Trigonal Ti3RuAl2N2 from first principles

This crystal was built from Ti3VAl2N2 (P3m1; itself a constructed crystal) by replacing V by Ru.

The DFT code relaxed the cell in r2SCAN, with the DFT code's soft PAW datasets, plane waves to 500 eV, Gaussian smearing of 0.1 eV. A copy was also relaxed with PBEsol.

Computing times, on virtual CPUs of a shared AMD EPYC server
Method | k-points | One run
r2SCAN | 15×15×3 | 65 s on 1 CPU
PBEsol | 15×15×3 | 38 s on 1 CPU
r2SCAN+SOC | 15×15×3 | 2.6 min on 1 CPU
HSE06 | 12×12×3 | 1.7 min on 6 CPUs
HISS+SOC | 12×12×3 | 5.1 min on 16 CPUs
One run is the wall time to compute the 8-atom cell from scratch, at fixed geometry with those k-points, plus any analysis of its bands, orbitals and charges, which differs between methods.

The resistivity is only the part that phonons cause in a perfect, ordered crystal, by the Boltzmann equation with harmonic phonons and no thermal expansion. In tests, half of 74 compounds measured 1.1 to 2 times r2SCAN's value, or 1.2 to 2.1 times PBEsol's, in part from their defects. A quarter measured more, carbides often several times as much, and a few about a third less than was computed. With a mean free path under about 3 nm a real metal's resistivity begins to saturate. That is left out, and may be why PBEsol puts titanium's and vanadium's about 25% high. The mean over directions is the inverse of the mean conductivity, and is near a polycrystal's value.

The crystal is trigonal (P3m1). Its primitive cell in extended XYZ format, in Å:
8
Lattice="3.0287 0 0 -1.5144 2.623 0 0 0 13.1776" pbc="T T T"
N 1.514 0.874 5.557
N 1.514 0.874 12.075
Al 0 0 8.931
Al 0 1.749 2.191
Ti 0 0 13.145
Ti 0 0 4.408
Ti 0 1.749 6.683
Ru 0 1.749 11.025

Method | Formation energy (eV/atom) | Volume per atom (Å³) | Resistivity from phonons at 300 K (mean over directions), in μΩ cm | Bulk modulus (GPa)
r2SCAN | −0.925 | 13.09 | n/a | n/a
PBEsol | −0.927 | 12.91 | 101.5 | 163

It has no band gap in r2SCAN, and the states at the Fermi level are mainly Ti d and Ru d. It has none in HSE06 or HISS+SOC either.

At 0 K, r2SCAN finds an imaginary vibration in a supercell of 400 atoms, which may only come from too few k-points, though PBEsol finds no imaginary vibration in a supercell of 400 atoms.